Relaxed structures: P-3m1 CaZn2P2(0001) on Fd-3m Si(111)

7 cells of CaZn2P2(0001) on 7 of Si(111), with [4-510] along [2-31]; the film is strained by −4.1% and −4.1% in the plane and +2.5% along its normal. The learned potential PET-MAD placed the film on the substrate, for up to three pairs of terminations. DFT then relaxed up to 6 Å on each side of the interface, with the rest of the substrate held and the rest of the film rigid, and the same atoms of each slab alone.

The interface (28 Ca, 7 H, 56 P, 112 Si and 56 Zn atoms), relaxed in r2SCAN+rVV10:
259
Lattice="-1.9202 9.9774 0 -7.6806 -6.6516 0 0 0 67.2" pbc="T T F"
H -5.749 -3.32 7.486
H -7.669 0.006 7.486
H -3.829 0.006 7.486
H -9.589 3.332 7.486
H -5.749 3.332 7.486
H -1.909 3.332 7.486
H -3.829 6.657 7.486
Si -5.752 -3.322 8.98
Si -7.672 0.004 8.98
Si -3.832 0.004 8.98
Si -9.592 3.33 8.98
Si -5.752 3.33 8.98
Si -1.911 3.33 8.98
Si -3.832 6.655 8.98
Si -7.673 -2.215 9.736
Si -3.833 -2.215 9.736
Si -5.753 1.111 9.736
Si -1.913 1.111 9.736
Si -7.673 4.437 9.736
Si -3.833 4.437 9.736
Si -1.912 7.763 9.736
Si -7.671 -2.214 12.085
Si -3.831 -2.214 12.085
Si -5.751 1.112 12.085
Si -1.911 1.112 12.085
Si -7.671 4.438 12.085
Si -3.831 4.438 12.085
Si -1.911 7.764 12.085
Si -7.671 -4.431 12.864
Si -5.751 -1.106 12.864
Si -1.911 -1.106 12.864
Si -7.671 2.22 12.864
Si -3.831 2.22 12.864
Si -5.751 5.546 12.864
Si -1.91 5.546 12.864
Si -7.681 -4.434 15.211
Si -5.76 -1.109 15.211
Si -1.92 -1.109 15.211
Si -7.681 2.217 15.211
Si -3.84 2.217 15.211
Si -5.76 5.543 15.211
Si -1.92 5.543 15.211
Si -5.76 -3.326 15.995
Si -7.681 0 15.995
Si -3.84 0 15.995
Si 0 0 15.995
Si -5.76 3.326 15.995
Si -1.92 3.326 15.995
Si -3.84 6.652 15.995
Si -5.76 -3.326 18.347
Si -7.681 0 18.347
Si -3.84 0 18.347
Si 0 0 18.347
Si -5.76 3.326 18.347
Si -1.92 3.326 18.347
Si -3.84 6.652 18.347
Si -7.681 -2.217 19.131
Si -3.84 -2.217 19.131
Si -5.76 1.109 19.131
Si -1.92 1.109 19.131
Si -7.681 4.434 19.131
Si -3.84 4.434 19.131
Si -1.92 7.76 19.131
Si -7.681 -2.217 21.482
Si -3.84 -2.217 21.482
Si -5.76 1.109 21.482
Si -1.92 1.109 21.482
Si -7.681 4.434 21.482
Si -3.84 4.434 21.482
Si -1.92 7.76 21.482
Si -7.681 -4.434 22.266
Si -5.76 -1.109 22.266
Si -1.92 -1.109 22.266
Si -7.681 2.217 22.266
Si -3.84 2.217 22.266
Si -5.76 5.543 22.266
Si -1.92 5.543 22.266
Si -7.681 -4.434 24.618
Si -5.76 -1.109 24.618
Si -1.92 -1.109 24.618
Si -7.681 2.217 24.618
Si -3.84 2.217 24.618
Si -5.76 5.543 24.618
Si -1.92 5.543 24.618
Si -5.76 -3.326 25.402
Si -7.681 0 25.402
Si -3.84 0 25.402
Si 0 0 25.402
Si -5.76 3.326 25.402
Si -1.92 3.326 25.402
Si -3.84 6.652 25.402
Si -5.797 -3.316 27.754
Si -7.662 0.005 27.755
Si -3.817 0.021 27.756
Si -5.782 3.339 27.754
Si -1.925 3.325 27.782
Si -3.837 6.615 27.756
Si -1.928 9.954 27.753
Si -3.844 -2.219 28.436
Si -5.741 1.129 28.523
Si -7.716 4.442 28.522
Si -1.916 7.726 28.523
Si -7.704 -2.188 28.588
Si -1.885 1.107 28.588
Si -3.863 4.397 28.59
Si -3.846 -2.222 30.747
Si -5.781 1.117 30.872
Si -7.692 4.413 30.869
Si -1.905 7.762 30.872
Si -7.666 -2.153 30.983
Si -1.877 1.051 30.983
Si -3.917 4.415 30.985
Si -1.944 -1.226 31.65
Si -7.62 -4.373 31.744
Si -5.661 -1.075 31.651
Si -3.822 2.121 31.745
Si -7.686 2.215 31.663
Si -5.854 5.611 31.653
Si -2.016 5.563 31.747
Zn -4.873 -4.038 33.859
Zn -8.045 -1.585 33.948
Zn -4.905 -0.433 33.859
Zn -1.196 1.085 33.947
Zn -3.685 7.769 33.857
P -7.305 -3.787 34.034
P -3.471 1.548 34.033
Zn -7.686 2.208 34.016
Zn -4.228 3.798 33.95
P -2.69 5.537 34.035
P -3.847 -2.225 34.895
P -6.92 0.148 34.886
P -6.291 3.905 34.89
P -2.176 9.222 34.884
Ca -1.93 3.316 36.314
Ca -5.498 1.854 36.508
Ca -8.479 4.281 36.508
Ca -1.411 7.139 36.508
Ca -6.012 -1.887 36.564
Ca -2.472 -0.524 36.566
Ca -4.982 5.707 36.565
P -8.257 -1.615 38.281
P -1.115 1.284 38.28
P -4.096 3.627 38.283
P -5.226 -3.967 38.353
P -4.667 -0.165 38.353
P -7.689 2.207 38.355
P -3.574 7.428 38.354
Zn -7.415 -3.653 39.08
Zn -3.849 -2.227 39.08
Zn -6.866 0.148 39.08
Zn -3.3 1.573 39.08
Zn -6.317 3.949 39.08
Zn -2.751 5.374 39.08
Zn -2.203 9.175 39.08
Zn -5.218 -3.969 40.857
Zn -8.235 -1.594 40.857
Zn -4.669 -0.168 40.857
Zn -1.103 1.257 40.857
Zn -7.686 2.207 40.857
Zn -4.12 3.633 40.857
Zn -3.572 7.434 40.857
P -7.413 -3.652 41.62
P -3.847 -2.227 41.62
P -6.864 0.149 41.62
P -3.298 1.574 41.62
P -6.316 3.95 41.62
P -2.75 5.375 41.62
P -2.201 9.176 41.62
Ca -6.042 -1.91 43.447
Ca -2.476 -0.485 43.447
Ca -5.493 1.891 43.447
Ca -1.927 3.316 43.447
Ca -8.511 4.266 43.447
Ca -4.945 5.691 43.447
Ca -1.379 7.117 43.447
P -5.22 -3.969 45.275
P -8.238 -1.593 45.275
P -4.672 -0.168 45.275
P -1.106 1.257 45.275
P -7.689 2.207 45.275
P -4.123 3.633 45.275
P -3.574 7.434 45.275
Zn -7.415 -3.653 46.037
Zn -3.849 -2.227 46.037
Zn -6.866 0.148 46.037
Zn -3.3 1.573 46.037
Zn -6.317 3.949 46.037
Zn -2.751 5.374 46.037
Zn -2.203 9.175 46.037
Zn -5.218 -3.969 47.814
Zn -8.235 -1.594 47.814
Zn -4.669 -0.168 47.814
Zn -1.103 1.257 47.814
Zn -7.686 2.207 47.814
Zn -4.12 3.633 47.814
Zn -3.572 7.434 47.814
P -7.413 -3.652 48.577
P -3.847 -2.227 48.577
P -6.864 0.149 48.577
P -3.298 1.574 48.577
P -6.316 3.95 48.577
P -2.75 5.375 48.577
P -2.201 9.176 48.577
Ca -6.042 -1.91 50.404
Ca -2.476 -0.485 50.404
Ca -5.493 1.891 50.404
Ca -1.927 3.316 50.404
Ca -8.511 4.266 50.404
Ca -4.945 5.691 50.404
Ca -1.379 7.117 50.404
P -5.22 -3.969 52.232
P -8.238 -1.593 52.232
P -4.672 -0.168 52.232
P -1.106 1.257 52.232
P -7.689 2.207 52.232
P -4.123 3.633 52.232
P -3.574 7.434 52.232
Zn -7.415 -3.653 52.994
Zn -3.849 -2.227 52.994
Zn -6.866 0.148 52.994
Zn -3.3 1.573 52.994
Zn -6.317 3.949 52.994
Zn -2.751 5.374 52.994
Zn -2.203 9.175 52.994
Zn -5.218 -3.969 54.77
Zn -8.235 -1.594 54.77
Zn -4.669 -0.168 54.77
Zn -1.103 1.257 54.77
Zn -7.686 2.207 54.77
Zn -4.12 3.633 54.77
Zn -3.572 7.434 54.77
P -7.412 -3.653 55.525
P -3.846 -2.228 55.525
P -6.864 0.148 55.525
P -3.298 1.573 55.525
P -6.315 3.949 55.525
P -2.749 5.374 55.525
P -2.201 9.175 55.525
Ca -6.041 -1.911 57.336
Ca -2.475 -0.485 57.336
Ca -5.492 1.89 57.336
Ca -1.926 3.315 57.336
Ca -8.51 4.266 57.336
Ca -4.944 5.691 57.336
Ca -1.378 7.116 57.336
P -5.217 -3.971 59.282
P -8.234 -1.595 59.282
P -4.668 -0.17 59.282
P -1.103 1.255 59.282
P -7.686 2.205 59.282
P -4.12 3.631 59.282
P -3.571 7.432 59.282
Zn -7.411 -3.655 59.703
Zn -3.845 -2.229 59.703
Zn -6.862 0.146 59.703
Zn -3.297 1.572 59.703
Zn -6.314 3.947 59.703
Zn -2.748 5.372 59.703
Zn -2.199 9.173 59.703

The strained slab of P-3m1 CaZn2P2(0001) alone (28 Ca, 56 P and 56 Zn atoms), relaxed in r2SCAN+rVV10:
140
Lattice="-1.9202 9.9774 0 -7.6806 -6.6516 0 0 0 40.32" pbc="T T F"
Zn -5.224 -3.972 7.383
Zn -8.241 -1.596 7.383
Zn -4.675 -0.171 7.383
Zn -1.109 1.254 7.383
Zn -7.692 2.204 7.383
Zn -4.126 3.63 7.383
Zn -3.578 7.43 7.383
P -7.417 -3.655 7.816
P -3.852 -2.23 7.817
P -6.868 0.145 7.816
P -3.303 1.571 7.816
P -6.32 3.947 7.816
P -2.754 5.372 7.817
P -2.205 9.173 7.816
Ca -6.046 -1.913 9.739
Ca -2.48 -0.487 9.74
Ca -5.497 1.888 9.74
Ca -1.931 3.313 9.74
Ca -8.515 4.264 9.74
Ca -4.949 5.689 9.74
Ca -1.383 7.114 9.739
P -5.223 -3.971 11.56
P -8.241 -1.596 11.56
P -4.675 -0.17 11.56
P -1.109 1.255 11.56
P -7.692 2.205 11.56
P -4.126 3.631 11.56
P -3.577 7.431 11.56
Zn -7.417 -3.655 12.315
Zn -3.851 -2.229 12.315
Zn -6.869 0.146 12.315
Zn -3.303 1.572 12.315
Zn -6.32 3.947 12.315
Zn -2.754 5.373 12.315
Zn -2.205 9.174 12.315
Zn -5.22 -3.971 14.091
Zn -8.237 -1.595 14.091
Zn -4.671 -0.17 14.091
Zn -1.105 1.255 14.091
Zn -7.689 2.206 14.091
Zn -4.123 3.631 14.091
Zn -3.574 7.432 14.091
P -7.415 -3.654 14.854
P -3.849 -2.229 14.854
P -6.867 0.147 14.854
P -3.301 1.572 14.854
P -6.318 3.948 14.854
P -2.752 5.373 14.854
P -2.204 9.174 14.854
Ca -6.045 -1.912 16.682
Ca -2.478 -0.487 16.682
Ca -5.496 1.889 16.682
Ca -1.93 3.314 16.682
Ca -8.513 4.264 16.682
Ca -4.947 5.69 16.682
Ca -1.381 7.115 16.682
P -5.223 -3.971 18.51
P -8.24 -1.595 18.51
P -4.674 -0.17 18.51
P -1.108 1.255 18.51
P -7.691 2.206 18.51
P -4.125 3.631 18.51
P -3.577 7.432 18.51
Zn -7.417 -3.655 19.272
Zn -3.851 -2.229 19.272
Zn -6.869 0.146 19.272
Zn -3.303 1.572 19.272
Zn -6.32 3.947 19.272
Zn -2.754 5.373 19.272
Zn -2.205 9.174 19.272
Zn -5.22 -3.971 21.048
Zn -8.237 -1.595 21.048
Zn -4.671 -0.17 21.048
Zn -1.105 1.255 21.048
Zn -7.689 2.206 21.048
Zn -4.123 3.631 21.048
Zn -3.574 7.432 21.048
P -7.415 -3.654 21.811
P -3.849 -2.229 21.811
P -6.867 0.147 21.811
P -3.301 1.572 21.811
P -6.318 3.948 21.811
P -2.752 5.373 21.811
P -2.204 9.174 21.811
Ca -6.045 -1.912 23.639
Ca -2.478 -0.487 23.639
Ca -5.496 1.889 23.639
Ca -1.93 3.314 23.639
Ca -8.513 4.264 23.639
Ca -4.947 5.69 23.639
Ca -1.381 7.115 23.639
P -5.223 -3.971 25.467
P -8.24 -1.595 25.467
P -4.674 -0.17 25.467
P -1.108 1.255 25.467
P -7.691 2.206 25.467
P -4.125 3.631 25.467
P -3.577 7.432 25.467
Zn -7.417 -3.655 26.229
Zn -3.851 -2.229 26.229
Zn -6.869 0.146 26.229
Zn -3.303 1.572 26.229
Zn -6.32 3.947 26.229
Zn -2.754 5.373 26.229
Zn -2.205 9.174 26.229
Zn -5.22 -3.971 28.005
Zn -8.237 -1.595 28.005
Zn -4.671 -0.17 28.005
Zn -1.105 1.255 28.005
Zn -7.689 2.206 28.005
Zn -4.123 3.631 28.005
Zn -3.574 7.432 28.005
P -7.415 -3.655 28.76
P -3.849 -2.229 28.76
P -6.866 0.146 28.76
P -3.3 1.572 28.76
P -6.318 3.947 28.76
P -2.752 5.372 28.76
P -2.203 9.173 28.76
Ca -6.043 -1.913 30.571
Ca -2.477 -0.487 30.571
Ca -5.495 1.888 30.571
Ca -1.929 3.314 30.571
Ca -8.512 4.264 30.571
Ca -4.946 5.689 30.571
Ca -1.38 7.114 30.571
P -5.22 -3.973 32.517
P -8.237 -1.597 32.517
P -4.671 -0.172 32.517
P -1.105 1.253 32.517
P -7.688 2.204 32.517
P -4.122 3.629 32.517
P -3.574 7.43 32.517
Zn -7.414 -3.656 32.938
Zn -3.848 -2.231 32.938
Zn -6.865 0.145 32.938
Zn -3.299 1.57 32.938
Zn -6.316 3.945 32.938
Zn -2.75 5.371 32.938
Zn -2.202 9.172 32.938
